Relaxed structures from a DFT study of atomic F adsorbed on bare cubic TaN(100), distorted

They can include metastable forms and reference structures, such as a clean host or a free molecule. Learned potentials proposed many of the starting structures, and made any amorphous part.

A slab (1 F, 48 N and 48 Ta atoms), relaxed in r2SCAN+rVV10 with the first 32 atoms held:
97
Lattice="12.4087 0 0 0 12.4087 0 0 0 22" pbc="T T F"
N 0 0 5
N 3.102 0 5
N 6.204 0 5
N 9.306 0 5
Ta 1.551 1.551 5
Ta 4.653 1.551 5
Ta 7.755 1.551 5
Ta 10.858 1.551 5
N 0 3.102 5
N 3.102 3.102 5
N 6.204 3.102 5
N 9.306 3.102 5
Ta 1.551 4.653 5
Ta 4.653 4.653 5
Ta 7.755 4.653 5
Ta 10.858 4.653 5
N 0 6.204 5
N 3.102 6.204 5
N 6.204 6.204 5
N 9.306 6.204 5
Ta 1.551 7.755 5
Ta 4.653 7.755 5
Ta 7.755 7.755 5
Ta 10.858 7.755 5
N 0 9.306 5
N 3.102 9.306 5
N 6.204 9.306 5
N 9.306 9.306 5
Ta 1.551 10.858 5
Ta 4.653 10.858 5
Ta 7.755 10.858 5
Ta 10.858 10.858 5
N 4.675 1.388 7.148
N 10.904 1.368 7.096
N 7.739 1.712 7.135
N 1.493 1.753 7.104
Ta 6.063 3.123 7.113
N 1.5 4.477 7.106
N 7.752 4.492 7.148
N 4.648 4.833 7.131
N 10.869 4.863 7.108
Ta 6.35 6.199 7.114
N 4.663 7.597 7.144
N 10.869 7.557 7.1
N 1.503 7.944 7.107
N 7.74 7.93 7.128
Ta 6.056 9.326 7.115
Ta 12.197 9.301 7.146
N 1.503 10.677 7.103
N 4.643 11.036 7.141
N 10.911 11.046 7.102
Ta 6.345 12.39 7.115
Ta 0.219 0.009 7.161
Ta 2.954 0.012 7.193
Ta 3.183 3.104 7.224
Ta 9.446 3.114 7.205
Ta 12.188 3.12 7.155
Ta 0.203 6.212 7.152
Ta 2.949 6.213 7.189
Ta 3.186 9.309 7.233
Ta 9.453 9.308 7.206
N 7.756 10.681 7.152
Ta 9.218 12.401 7.227
Ta 9.167 6.189 7.279
Ta 7.877 1.416 9.237
Ta 10.74 1.454 9.213
Ta 1.66 1.64 9.223
Ta 4.512 1.665 9.244
Ta 4.521 4.538 9.232
Ta 1.669 4.577 9.219
Ta 10.749 4.649 9.21
Ta 7.844 7.638 9.22
Ta 1.668 7.839 9.221
Ta 10.78 7.766 9.2
Ta 4.518 7.873 9.242
Ta 4.527 10.747 9.239
Ta 1.662 10.78 9.223
Ta 10.735 10.925 9.221
Ta 7.879 10.96 9.249
N 6.178 3.09 9.329
N 0.036 6.206 9.337
N 6.169 6.216 9.315
N 6.206 12.402 9.349
N 0.031 -0.001 9.361
N 12.367 3.095 9.383
Ta 7.828 4.743 9.425
N 6.19 9.306 9.353
N 12.371 9.318 9.394
N 3.124 0.003 9.542
N 9.275 3.069 9.511
N 3.121 6.21 9.535
N 9.262 9.303 9.567
N 9.411 6.24 9.697
N 3.074 3.104 9.923
N 3.076 9.315 9.919
N 9.332 12.401 9.916
F 7.659 4.71 11.33

A slab (1 F, 48 N and 48 Ta atoms), relaxed in r2SCAN+rVV10 with the first 32 atoms held:
97
Lattice="12.4087 0 0 0 12.4087 0 0 0 22" pbc="T T F"
N 0 0 5
N 3.102 0 5
N 6.204 0 5
N 9.306 0 5
Ta 1.551 1.551 5
Ta 4.653 1.551 5
Ta 7.755 1.551 5
Ta 10.858 1.551 5
N 0 3.102 5
N 3.102 3.102 5
N 6.204 3.102 5
N 9.306 3.102 5
Ta 1.551 4.653 5
Ta 4.653 4.653 5
Ta 7.755 4.653 5
Ta 10.858 4.653 5
N 0 6.204 5
N 3.102 6.204 5
N 6.204 6.204 5
N 9.306 6.204 5
Ta 1.551 7.755 5
Ta 4.653 7.755 5
Ta 7.755 7.755 5
Ta 10.858 7.755 5
N 0 9.306 5
N 3.102 9.306 5
N 6.204 9.306 5
N 9.306 9.306 5
Ta 1.551 10.858 5
Ta 4.653 10.858 5
Ta 7.755 10.858 5
Ta 10.858 10.858 5
Ta 9.165 0.013 7.115
N 4.598 1.357 7.104
N 10.869 1.365 7.141
N 1.599 1.724 7.103
Ta 3.312 3.103 7.147
Ta 9.456 3.073 7.115
N 1.598 4.459 7.108
N 7.773 4.473 7.128
N 4.642 4.847 7.098
N 10.846 4.804 7.142
Ta 9.162 6.206 7.113
N 4.64 7.54 7.111
N 10.864 7.568 7.131
N 1.601 7.925 7.106
N 7.757 7.912 7.147
Ta 9.447 9.277 7.113
N 1.607 10.648 7.104
N 7.771 10.691 7.134
N 4.607 11.035 7.094
N 10.834 11.013 7.146
Ta 6.292 0.003 7.227
N 7.754 1.722 7.152
Ta 6.059 3.096 7.208
Ta 12.325 3.093 7.232
Ta 0.154 6.189 7.189
Ta 2.899 6.191 7.151
Ta 3.322 9.284 7.154
Ta 6.064 9.29 7.206
Ta 12.327 9.298 7.223
Ta 0.148 12.39 7.192
Ta 2.883 12.393 7.161
Ta 6.345 6.214 7.28
Ta 7.631 1.442 9.249
Ta 4.775 1.476 9.223
Ta 1.439 1.624 9.225
Ta 10.984 1.655 9.239
Ta 10.992 4.528 9.241
Ta 1.433 4.562 9.221
Ta 4.726 4.629 9.198
Ta 7.666 4.766 9.22
Ta 1.432 7.825 9.22
Ta 4.765 7.754 9.212
Ta 10.989 7.863 9.231
Ta 10.998 10.738 9.243
Ta 1.443 10.764 9.222
Ta 4.769 10.945 9.212
Ta 7.634 10.988 9.236
N 3.066 6.194 9.334
N 9.343 6.183 9.316
N 9.332 9.311 9.327
N 9.305 0.001 9.35
N 3.139 3.082 9.399
N 9.32 3.095 9.351
Ta 7.682 7.659 9.425
N 3.143 9.306 9.384
N 3.071 12.402 9.36
N 12.39 6.19 9.534
N 6.238 9.335 9.511
N 12.387 12.398 9.542
N 6.249 3.099 9.571
N 6.096 6.159 9.694
N 6.177 0 9.916
N 0.023 3.087 9.923
N 0.028 9.299 9.921
F 7.849 7.691 11.329

A slab (1 F, 48 N and 48 Ta atoms), relaxed in rev-vdW-DF2 with the first 32 atoms held:
97
Lattice="12.4534 0 0 0 12.4534 0 0 0 22.0792" pbc="T T F"
N 0 0 5.018
N 3.113 0 5.018
N 6.226 0 5.018
N 9.339 0 5.018
Ta 1.557 1.557 5.018
Ta 4.67 1.557 5.018
Ta 7.783 1.557 5.018
Ta 10.897 1.557 5.018
N 0 3.113 5.018
N 3.113 3.113 5.018
N 6.226 3.113 5.018
N 9.339 3.113 5.018
Ta 1.557 4.67 5.018
Ta 4.67 4.67 5.018
Ta 7.783 4.67 5.018
Ta 10.897 4.67 5.018
N 0 6.226 5.018
N 3.113 6.226 5.018
N 6.226 6.226 5.018
N 9.339 6.226 5.018
Ta 1.557 7.783 5.018
Ta 4.67 7.783 5.018
Ta 7.783 7.783 5.018
Ta 10.897 7.783 5.018
N 0 9.339 5.018
N 3.113 9.339 5.018
N 6.226 9.339 5.018
N 9.339 9.339 5.018
Ta 1.557 10.897 5.018
Ta 4.67 10.897 5.018
Ta 7.783 10.897 5.018
Ta 10.897 10.897 5.018
N 10.918 1.377 7.143
N 1.528 1.745 7.149
N 1.53 4.491 7.149
N 10.911 4.862 7.148
N 10.918 7.602 7.145
N 1.531 7.963 7.149
N 1.535 10.725 7.148
Ta 0.185 0.006 7.18
Ta 2.986 0.008 7.237
N 4.69 1.395 7.171
N 7.774 1.721 7.156
Ta 6.089 3.128 7.158
Ta 9.465 3.127 7.244
Ta 12.27 3.117 7.179
N 7.784 4.512 7.163
N 4.675 4.844 7.155
Ta 0.184 6.228 7.173
Ta 2.982 6.229 7.234
Ta 6.379 6.22 7.157
N 4.681 7.62 7.166
N 7.77 7.954 7.155
Ta 6.079 9.349 7.162
Ta 9.472 9.341 7.244
Ta 12.277 9.347 7.17
N 7.781 10.724 7.168
N 4.668 11.068 7.163
N 10.923 11.082 7.152
Ta 6.368 12.443 7.158
Ta 3.213 3.114 7.254
Ta 9.21 6.216 7.275
Ta 3.213 9.34 7.26
Ta 9.235 12.449 7.258
Ta 7.875 1.455 9.265
Ta 10.819 1.523 9.257
Ta 1.637 1.586 9.265
Ta 4.558 1.633 9.278
Ta 1.645 4.645 9.262
Ta 4.567 4.584 9.264
Ta 10.812 4.649 9.258
Ta 7.866 7.706 9.258
Ta 1.645 7.814 9.262
Ta 10.83 7.808 9.253
Ta 4.568 7.871 9.273
Ta 4.574 10.82 9.273
Ta 1.639 10.872 9.266
Ta 10.81 10.905 9.266
Ta 7.874 10.961 9.276
N 6.213 3.096 9.386
N 12.423 3.109 9.443
N 0.034 6.227 9.406
N 6.198 6.241 9.368
N 6.225 9.341 9.418
N 12.426 9.345 9.448
N 6.22 12.447 9.412
N 0.03 12.451 9.432
Ta 7.848 4.731 9.451
N 3.133 0.001 9.618
N 9.317 3.08 9.572
N 3.137 6.23 9.603
N 9.305 9.337 9.633
N 9.425 6.251 9.659
N 3.073 3.112 9.797
N 3.078 9.348 9.794
N 9.38 12.443 9.77
F 7.701 4.729 11.372

A slab (1 F, 48 N and 48 Ta atoms), relaxed in vdW-DF2 with the first 32 atoms held:
97
Lattice="12.7711 0 0 0 12.7711 0 0 0 22.6424" pbc="T T F"
N 0 0 5.146
N 3.193 0 5.146
N 6.385 0 5.146
N 9.578 0 5.146
Ta 1.596 1.596 5.146
Ta 4.789 1.596 5.146
Ta 7.981 1.596 5.146
Ta 11.175 1.596 5.146
N 0 3.193 5.146
N 3.193 3.193 5.146
N 6.385 3.193 5.146
N 9.578 3.193 5.146
Ta 1.596 4.789 5.146
Ta 4.789 4.789 5.146
Ta 7.981 4.789 5.146
Ta 11.175 4.789 5.146
N 0 6.385 5.146
N 3.193 6.385 5.146
N 6.385 6.385 5.146
N 9.578 6.385 5.146
Ta 1.596 7.981 5.146
Ta 4.789 7.981 5.146
Ta 7.981 7.981 5.146
Ta 11.175 7.981 5.146
N 0 9.578 5.146
N 3.193 9.578 5.146
N 6.385 9.578 5.146
N 9.578 9.578 5.146
Ta 1.596 11.175 5.146
Ta 4.789 11.175 5.146
Ta 7.981 11.175 5.146
Ta 11.175 11.175 5.146
N 11.23 1.39 7.32
N 7.934 1.691 7.341
N 1.531 1.803 7.323
Ta 6.345 3.359 7.333
N 1.541 4.624 7.329
N 11.217 4.958 7.34
Ta 6.445 6.249 7.334
N 11.223 7.773 7.311
N 7.936 8.063 7.345
N 1.53 8.189 7.326
Ta 6.32 9.712 7.333
N 1.542 11.011 7.332
N 11.223 11.343 7.329
Ta 6.447 12.637 7.331
Ta 0.238 0.018 7.377
Ta 3.006 0.033 7.406
N 4.844 1.515 7.356
Ta 9.77 3.172 7.395
Ta 12.523 3.184 7.378
N 8.095 4.677 7.362
N 4.683 4.939 7.378
Ta 0.23 6.401 7.376
Ta 2.998 6.42 7.404
N 4.831 7.891 7.359
Ta 9.762 9.543 7.412
Ta 12.526 9.566 7.37
N 8.073 11.016 7.394
N 4.693 11.327 7.387
Ta 3.229 3.202 7.512
Ta 3.236 9.59 7.514
Ta 9.528 12.75 7.51
Ta 9.519 6.355 7.551
Ta 8.131 1.433 9.533
Ta 11.031 1.451 9.539
Ta 1.749 1.723 9.549
Ta 4.649 1.756 9.538
Ta 1.729 4.681 9.548
Ta 8.113 7.809 9.547
Ta 11.042 7.886 9.549
Ta 4.64 8.136 9.544
Ta 11.026 11.276 9.55
N 6.42 0.005 9.599
N 6.353 3.209 9.583
N 12.764 3.186 9.579
Ta 4.625 4.655 9.566
Ta 10.985 4.905 9.574
N 6.384 6.399 9.58
N 12.764 6.38 9.582
Ta 1.747 8.117 9.55
N 6.344 9.585 9.6
N 12.759 9.586 9.596
Ta 4.637 11.033 9.574
Ta 1.734 11.075 9.552
Ta 8.127 11.312 9.58
N 0.01 12.764 9.595
N 9.554 3.176 9.735
N 3.234 0.02 9.787
Ta 8.056 4.898 9.798
N 3.213 6.403 9.785
N 9.532 9.566 9.79
N 3.165 3.199 10.296
N 9.66 6.456 10.288
N 3.168 9.59 10.301
N 9.596 12.764 10.3
F 7.839 4.768 11.728

A slab (1 F, 48 N and 48 Ta atoms), relaxed in RPBE with the first 32 atoms held:
97
Lattice="12.5552 0 0 0 12.5552 0 0 0 22.2596" pbc="T T F"
N 0 0 5.059
N 3.139 0 5.059
N 6.277 0 5.059
N 9.416 0 5.059
Ta 1.569 1.569 5.059
Ta 4.708 1.569 5.059
Ta 7.846 1.569 5.059
Ta 10.986 1.569 5.059
N 0 3.139 5.059
N 3.139 3.139 5.059
N 6.277 3.139 5.059
N 9.416 3.139 5.059
Ta 1.569 4.708 5.059
Ta 4.708 4.708 5.059
Ta 7.846 4.708 5.059
Ta 10.986 4.708 5.059
N 0 6.277 5.059
N 3.139 6.277 5.059
N 6.277 6.277 5.059
N 9.416 6.277 5.059
Ta 1.569 7.846 5.059
Ta 4.708 7.846 5.059
Ta 7.846 7.846 5.059
Ta 10.986 7.846 5.059
N 0 9.416 5.059
N 3.139 9.416 5.059
N 6.277 9.416 5.059
N 9.416 9.416 5.059
Ta 1.569 10.986 5.059
Ta 4.708 10.986 5.059
Ta 7.846 10.986 5.059
Ta 10.986 10.986 5.059
N 4.734 1.405 7.231
N 11.026 1.391 7.186
N 7.828 1.731 7.217
N 1.518 1.765 7.194
Ta 6.141 3.158 7.206
Ta 12.351 3.153 7.245
N 1.526 4.535 7.195
N 7.843 4.549 7.23
N 4.71 4.887 7.214
N 10.995 4.91 7.197
Ta 0.191 6.283 7.24
Ta 6.424 6.27 7.209
N 4.721 7.685 7.225
N 11.001 7.658 7.191
N 1.528 8.028 7.196
N 7.83 8.021 7.21
Ta 6.132 9.431 7.21
Ta 12.361 9.416 7.236
N 1.53 10.812 7.193
N 7.842 10.809 7.232
N 4.704 11.162 7.223
N 11.033 11.172 7.193
Ta 6.415 12.538 7.208
Ta 0.206 0.008 7.25
Ta 3.005 0.011 7.279
Ta 3.219 3.14 7.287
Ta 9.542 3.153 7.291
Ta 2.999 6.284 7.276
Ta 9.281 6.262 7.339
Ta 3.223 9.417 7.297
Ta 9.552 9.419 7.288
Ta 9.329 12.547 7.29
Ta 7.973 1.433 9.336
Ta 10.88 1.482 9.32
Ta 1.669 1.65 9.33
Ta 4.565 1.681 9.346
Ta 1.677 4.638 9.327
Ta 4.57 4.596 9.331
Ta 10.888 4.702 9.317
Ta 7.941 7.745 9.32
Ta 1.679 7.925 9.328
Ta 10.909 7.857 9.311
Ta 4.574 7.962 9.343
Ta 1.673 10.915 9.332
Ta 4.583 10.88 9.341
Ta 10.876 11.039 9.33
Ta 7.972 11.079 9.348
N 6.253 6.293 9.439
N 6.24 3.127 9.452
N 12.512 3.132 9.522
Ta 7.922 4.795 9.545
N 0.04 6.279 9.472
N 6.258 9.417 9.484
N 12.516 9.423 9.53
N 6.292 12.547 9.477
N 0.035 12.553 9.499
N 9.396 3.103 9.633
N 3.154 0.003 9.669
N 3.151 6.284 9.662
N 9.383 9.413 9.702
N 9.513 6.311 9.792
N 3.104 3.14 10.014
N 3.111 9.425 10.008
N 9.45 12.542 9.996
F 7.765 4.763 11.479

A slab (48 N and 48 Ta atoms), relaxed in rev-vdW-DF2 with the first 32 atoms held:
96
Lattice="12.4534 0 0 0 12.4534 0 0 0 22.0792" pbc="T T F"
N 0 0 5.018
N 3.113 0 5.018
N 6.226 0 5.018
N 9.339 0 5.018
Ta 1.557 1.557 5.018
Ta 4.67 1.557 5.018
Ta 7.783 1.557 5.018
Ta 10.897 1.557 5.018
N 0 3.113 5.018
N 3.113 3.113 5.018
N 6.226 3.113 5.018
N 9.339 3.113 5.018
Ta 1.557 4.67 5.018
Ta 4.67 4.67 5.018
Ta 7.783 4.67 5.018
Ta 10.897 4.67 5.018
N 0 6.226 5.018
N 3.113 6.226 5.018
N 6.226 6.226 5.018
N 9.339 6.226 5.018
Ta 1.557 7.783 5.018
Ta 4.67 7.783 5.018
Ta 7.783 7.783 5.018
Ta 10.897 7.783 5.018
N 0 9.339 5.018
N 3.113 9.339 5.018
N 6.226 9.339 5.018
N 9.339 9.339 5.018
Ta 1.557 10.897 5.018
Ta 4.67 10.897 5.018
Ta 7.783 10.897 5.018
Ta 10.897 10.897 5.018
N 10.922 1.376 7.149
N 1.533 1.739 7.149
N 10.92 4.851 7.149
N 10.919 7.603 7.149
N 1.533 10.715 7.149
N 10.922 11.077 7.15
Ta 0.182 0 7.177
Ta 2.985 0 7.242
Ta 6.372 0.001 7.161
N 4.679 1.388 7.164
N 7.774 1.726 7.164
Ta 6.082 3.113 7.162
Ta 9.47 3.113 7.239
Ta 12.271 3.114 7.176
N 1.532 4.489 7.15
N 7.773 4.501 7.167
N 4.68 4.839 7.164
Ta 0.18 6.227 7.176
Ta 2.984 6.227 7.242
Ta 6.371 6.228 7.16
N 4.679 7.613 7.163
N 1.533 7.964 7.151
N 7.775 7.953 7.165
Ta 6.082 9.339 7.162
Ta 9.47 9.341 7.239
Ta 12.271 9.339 7.176
N 7.773 10.728 7.164
N 4.68 11.065 7.164
Ta 9.238 0.001 7.259
Ta 3.217 3.114 7.261
Ta 9.235 6.227 7.261
Ta 3.218 9.339 7.26
Ta 7.88 1.477 9.274
Ta 10.81 1.539 9.264
Ta 1.639 1.563 9.264
Ta 4.574 1.631 9.273
Ta 4.576 4.594 9.272
Ta 1.642 4.665 9.265
Ta 10.814 4.684 9.264
Ta 7.88 4.751 9.275
Ta 7.881 7.703 9.274
Ta 1.643 7.79 9.266
Ta 10.813 7.768 9.264
Ta 4.576 7.86 9.272
Ta 4.576 10.823 9.273
Ta 1.64 10.891 9.264
Ta 10.812 10.915 9.264
Ta 7.878 10.976 9.274
N 0.027 0 9.436
N 6.226 0 9.414
N 6.226 3.113 9.41
N 12.425 3.113 9.426
N 0.028 6.227 9.436
N 6.227 6.226 9.413
N 6.227 9.341 9.411
N 12.425 9.34 9.426
N 3.144 0 9.632
N 9.31 3.114 9.618
N 3.146 6.227 9.631
N 9.311 9.34 9.618
N 9.378 -0.001 9.777
N 3.07 3.113 9.759
N 9.382 6.226 9.772
N 3.072 9.341 9.76

A slab (48 N and 48 Ta atoms), relaxed in vdW-DF2 with the first 32 atoms held:
96
Lattice="12.7711 0 0 0 12.7711 0 0 0 22.6424" pbc="T T F"
N 0 0 5.146
N 3.193 0 5.146
N 6.385 0 5.146
N 9.578 0 5.146
Ta 1.596 1.596 5.146
Ta 4.789 1.596 5.146
Ta 7.981 1.596 5.146
Ta 11.175 1.596 5.146
N 0 3.193 5.146
N 3.193 3.193 5.146
N 6.385 3.193 5.146
N 9.578 3.193 5.146
Ta 1.596 4.789 5.146
Ta 4.789 4.789 5.146
Ta 7.981 4.789 5.146
Ta 11.175 4.789 5.146
N 0 6.385 5.146
N 3.193 6.385 5.146
N 6.385 6.385 5.146
N 9.578 6.385 5.146
Ta 1.596 7.981 5.146
Ta 4.789 7.981 5.146
Ta 7.981 7.981 5.146
Ta 11.175 7.981 5.146
N 0 9.578 5.146
N 3.193 9.578 5.146
N 6.385 9.578 5.146
N 9.578 9.578 5.146
Ta 1.596 11.175 5.146
Ta 4.789 11.175 5.146
Ta 7.981 11.175 5.146
Ta 11.175 11.175 5.146
N 11.236 1.39 7.324
N 1.534 1.804 7.323
Ta 6.308 3.313 7.332
N 1.545 4.62 7.331
N 11.225 4.956 7.331
Ta 6.463 6.263 7.331
N 11.234 7.772 7.321
N 1.532 8.185 7.325
Ta 6.317 9.712 7.334
N 1.544 11.004 7.33
N 11.225 11.344 7.33
Ta 6.453 12.635 7.334
Ta 0.24 0.012 7.378
Ta 3.008 0.029 7.407
N 4.839 1.49 7.355
N 7.927 1.69 7.354
Ta 9.76 3.161 7.406
Ta 12.529 3.179 7.378
N 8.063 4.621 7.39
N 4.706 4.954 7.388
Ta 0.241 6.397 7.378
Ta 3.011 6.415 7.406
N 4.843 7.886 7.354
N 7.931 8.086 7.355
Ta 9.762 9.547 7.407
Ta 12.528 9.564 7.378
N 8.078 11.016 7.386
N 4.692 11.331 7.384
Ta 3.244 3.208 7.507
Ta 9.525 6.367 7.508
Ta 3.24 9.591 7.51
Ta 9.529 12.756 7.511
Ta 8.123 1.438 9.542
Ta 11.022 1.467 9.547
Ta 1.746 1.724 9.545
Ta 4.644 1.753 9.543
Ta 1.741 4.688 9.55
Ta 8.125 7.825 9.543
Ta 11.025 7.856 9.543
Ta 1.748 8.112 9.549
Ta 4.646 8.139 9.542
Ta 1.738 11.076 9.55
N 6.35 3.195 9.601
N 12.761 3.197 9.59
Ta 4.642 4.651 9.575
Ta 8.127 4.926 9.576
Ta 11.029 4.892 9.551
N 0.009 6.379 9.589
N 6.419 6.382 9.6
N 6.354 9.58 9.602
N 12.759 9.58 9.594
Ta 4.643 11.037 9.574
Ta 8.127 11.31 9.575
Ta 11.031 11.274 9.55
N 0.01 12.767 9.593
N 6.415 12.767 9.601
N 3.228 0.015 9.791
N 9.54 3.175 9.788
N 3.229 6.403 9.789
N 9.542 9.562 9.792
N 3.173 3.2 10.295
N 9.597 6.378 10.294
N 3.174 9.588 10.295
N 9.596 12.761 10.294
